Relaxed structures: Pt(001) on Hf-ended SrHfO3(101) (orthorhombic perovskite structure)

The metal film is strained to fit the substrate, and the learned potential PET-MAD placed it. DFT then relaxed the substrate's upper half and the film's two nearest planes, with the rest of the film rigid.

The strained film alone (36 Pt atoms), relaxed in r2SCAN+rVV10:
36
Lattice="0 -8.1393 0 8.1563 0 0 0 0 29.8048" pbc="T T F"
Pt 3.59 -7.448 17.938
Pt 3.582 -4.744 17.939
Pt 3.576 -2.019 17.933
Pt 1.217 -6.107 18.222
Pt 5.943 -6.087 18.209
Pt 1.223 -3.397 18.216
Pt 5.949 -3.386 18.211
Pt 1.216 -0.684 18.219
Pt 5.949 -0.667 18.213
Pt 7.668 -7.452 20.023
Pt 7.664 -4.741 20.026
Pt 7.663 -2.029 20.035
Pt 2.23 -7.466 20.317
Pt 4.947 -7.454 20.319
Pt 2.227 -4.752 20.323
Pt 4.945 -4.738 20.316
Pt 2.229 -2.039 20.317
Pt 4.943 -2.027 20.305
Pt 0.869 -6.099 22.263
Pt 3.588 -6.099 22.263
Pt 6.306 -6.099 22.263
Pt 0.869 -3.385 22.263
Pt 3.588 -3.385 22.263
Pt 6.306 -3.385 22.263
Pt 0.869 -0.672 22.263
Pt 3.588 -0.672 22.263
Pt 6.306 -0.672 22.263
Pt 2.228 -7.455 24.226
Pt 4.947 -7.455 24.226
Pt 7.666 -7.455 24.226
Pt 2.228 -4.742 24.226
Pt 4.947 -4.742 24.226
Pt 7.666 -4.742 24.226
Pt 2.228 -2.029 24.226
Pt 4.947 -2.029 24.226
Pt 7.666 -2.029 24.226

The substrate's slab alone (12 Hf, 36 O and 12 Sr atoms), relaxed in r2SCAN+rVV10:
60
Lattice="0 -8.1393 0 8.1563 0 0 0 0 29.8048" pbc="T T F"
O 6.045 -7.808 5.519
O 6.045 -4.402 5.519
O 2.281 -3.724 5.5
O 2.281 -0.348 5.5
Sr 0.369 -2.035 5.574
Sr 4.061 -2.036 5.59
Sr 4.154 -6.105 5.717
Sr 7.92 -6.105 5.688
O 1.788 -6.105 7.154
O 0.062 -3.698 7.348
O 0.062 -0.373 7.348
O 5.749 -2.035 7.35
Hf 2.1 -8.119 7.498
Hf 2.1 -4.091 7.498
Hf 6.171 -4.058 7.513
Hf 6.171 -0.013 7.513
O 4.136 -7.763 7.739
O 4.136 -4.447 7.739
O 6.572 -6.105 7.79
O 2.399 -2.035 7.832
Sr 0.141 -2.035 9.475
Sr 4.247 -2.035 9.549
O 1.866 -7.838 9.585
O 1.866 -4.372 9.585
O 6.409 -3.755 9.592
O 6.409 -0.316 9.592
Sr 4.013 -6.105 9.701
Sr 8.139 -6.105 9.743
O 5.948 -6.104 11.267
O 4.13 -3.784 11.392
O 1.767 -2.034 11.365
O 4.131 -0.284 11.391
Hf 2.083 -4.062 11.611
Hf 6.18 -4.064 11.605
Hf 2.083 -0.006 11.611
Hf 6.18 -0.004 11.605
O 0.053 -7.83 11.862
O 2.426 -6.104 11.901
O 0.053 -4.377 11.862
O 6.386 -2.034 12.009
O 5.926 -7.823 13.66
O 5.925 -4.379 13.66
O 2.293 -3.724 13.673
Sr 4.248 -2.034 13.676
O 2.293 -0.346 13.673
Sr 0.015 -6.103 13.838
Sr 0.102 -2.034 13.752
Sr 4.054 -6.103 13.876
O 2.031 -6.103 15.449
O 0.045 -4.026 15.395
O 6.149 -2.033 15.4
O 0.045 -0.04 15.395
Hf 6.145 -8.102 15.587
Hf 6.145 -4.102 15.587
Hf 2.103 -4.004 15.608
Hf 2.103 -0.063 15.608
O 4.123 -8.089 15.781
O 4.123 -4.116 15.782
O 6.286 -6.102 15.916
O 2.033 -2.033 16.039

The strained film alone (36 Pt atoms), relaxed in r2SCAN+rVV10:
36
Lattice="0 -8.1393 0 8.1563 0 0 0 0 29.8048" pbc="T T F"
Pt 0.337 -5.676 18.03
Pt 3.055 -5.676 18.03
Pt 5.774 -5.676 18.03
Pt 0.337 -2.963 18.03
Pt 3.055 -2.963 18.03
Pt 5.774 -2.963 18.03
Pt 0.337 -0.25 18.03
Pt 3.055 -0.25 18.03
Pt 5.774 -0.25 18.03
Pt 1.696 -7.029 20.011
Pt 4.415 -7.029 20.011
Pt 7.134 -7.029 20.011
Pt 1.696 -4.316 20.011
Pt 4.415 -4.316 20.011
Pt 7.134 -4.316 20.011
Pt 1.696 -1.603 20.011
Pt 4.415 -1.603 20.011
Pt 7.134 -1.603 20.011
Pt 0.338 -5.669 22.015
Pt 3.057 -5.669 22.015
Pt 5.776 -5.669 22.015
Pt 0.338 -2.956 22.015
Pt 3.057 -2.956 22.015
Pt 5.776 -2.956 22.015
Pt 0.338 -0.243 22.015
Pt 3.057 -0.243 22.015
Pt 5.776 -0.243 22.015
Pt 1.698 -7.026 23.978
Pt 4.416 -7.026 23.978
Pt 7.135 -7.026 23.978
Pt 1.698 -4.313 23.978
Pt 4.416 -4.313 23.978
Pt 7.135 -4.313 23.978
Pt 1.698 -1.599 23.978
Pt 4.416 -1.599 23.978
Pt 7.135 -1.599 23.978
